Relaxed crystal structures

MgMnS2 (R-3m), relaxed in r2SCAN+rVV10:
{"group": "R-3m", "cell": {"a": 3.663, "c": 17.941}, "sites": [["Mg", "3a", 0, 0, 0], ["Mn", "3b", 0, 0, 0.5], ["S", "6c", 0, 0, 0.2498]]}

BaMnS2 (P4/nmm), relaxed in r2SCAN+rVV10:
{"group": "P4/nmm", "origin": 2, "cell": {"a": 4.663, "c": 8.999}, "sites": [["Ba", "2c", 0.25, 0.25, 0.1964], ["Mn", "2c", 0.25, 0.25, 0.5927], ["S", "2c", 0.25, 0.25, 0.8532], ["S", "2b", 0.75, 0.25, 0.5]]}

BaMnTe2 (P4/nmm), relaxed in r2SCAN+rVV10:
{"group": "P4/nmm", "origin": 2, "cell": {"a": 5.211, "c": 9.963}, "sites": [["Ba", "2c", 0.25, 0.25, 0.2081], ["Mn", "2c", 0.25, 0.25, 0.5986], ["Te", "2c", 0.25, 0.25, 0.8626], ["Te", "2b", 0.75, 0.25, 0.5]]}

BaMnO2 (P4/mmm), relaxed in r2SCAN+rVV10:
{"group": "P4/mmm", "cell": {"a": 3.915, "c": 3.933}, "sites": [["Mn", "1a", 0, 0, 0], ["Ba", "1d", 0.5, 0.5, 0.5], ["O", "2f", 0, 0.5, 0]]}

SrMnO2 (P4/mmm), relaxed in r2SCAN+rVV10:
{"group": "P4/mmm", "cell": {"a": 3.899, "c": 3.502}, "sites": [["Sr", "1a", 0, 0, 0], ["Mn", "1d", 0.5, 0.5, 0.5], ["O", "2e", 0, 0.5, 0.5]]}

BaMnO2 (Cmcm), relaxed in r2SCAN+rVV10:
{"group": "Cmcm", "cell": {"a": 5.779, "b": 9.373, "c": 4.812}, "sites": [["Mn", "4a", 0, 0, 0], ["Ba", "4c", 0, 0.3425, 0.25], ["O", "8g", 0.2222, 0.0775, 0.25]]}

RaMnO2 (Cmcm), relaxed in r2SCAN+rVV10:
{"group": "Cmcm", "cell": {"a": 5.885, "b": 9.707, "c": 4.857}, "sites": [["Mn", "4a", 0, 0, 0], ["Ra", "4c", 0, 0.3417, 0.25], ["O", "8g", 0.2182, 0.0739, 0.25]]}

SrMnO2 (Cmcm), relaxed in r2SCAN+rVV10:
{"group": "Cmcm", "cell": {"a": 3.568, "b": 16.405, "c": 3.941}, "sites": [["Sr", "4c", 0, 0.3304, 0.25], ["Mn", "4c", 0, 0.0612, 0.25], ["O", "4c", 0, 0.1787, 0.25], ["O", "4c", 0, 0.9425, 0.25]]}

RaMnO2 (Cmcm), relaxed in r2SCAN+rVV10:
{"group": "Cmcm", "cell": {"a": 5.686, "b": 9.933, "c": 9.336}, "sites": [["Ra", "4a", 0, 0, 0], ["Ra", "4c", 0, 0.3338, 0.25], ["Mn", "8f", 0, 0.3234, 0.615], ["O", "8d", 0.25, 0.25, 0], ["O", "8g", 0.2167, 0.3969, 0.75]]}

BaMnO2 (Cmcm), relaxed in r2SCAN+rVV10:
{"group": "Cmcm", "cell": {"a": 5.626, "b": 9.574, "c": 9.173}, "sites": [["Ba", "4a", 0, 0, 0], ["Ba", "4c", 0, 0.328, 0.25], ["Mn", "8f", 0, 0.3292, 0.6143], ["O", "8d", 0.25, 0.25, 0], ["O", "8g", 0.2199, 0.4074, 0.75]]}

SrMnO2 (Cmcm), relaxed in r2SCAN:
{"group": "Cmcm", "cell": {"a": 5.612, "b": 8.92, "c": 8.904}, "sites": [["Sr", "4a", 0, 0, 0], ["Sr", "4c", 0, 0.3048, 0.25], ["Mn", "8f", 0, 0.3526, 0.6087], ["O", "8d", 0.25, 0.25, 0], ["O", "8g", 0.2288, 0.5612, 0.25]]}

BaMnO2 (Cmcm), relaxed in r2SCAN:
{"group": "Cmcm", "cell": {"a": 5.65, "b": 9.62, "c": 9.229}, "sites": [["Ba", "4a", 0, 0, 0], ["Ba", "4c", 0, 0.328, 0.25], ["Mn", "8f", 0, 0.3283, 0.6145], ["O", "8d", 0.25, 0.25, 0], ["O", "8g", 0.2188, 0.5945, 0.25]]}
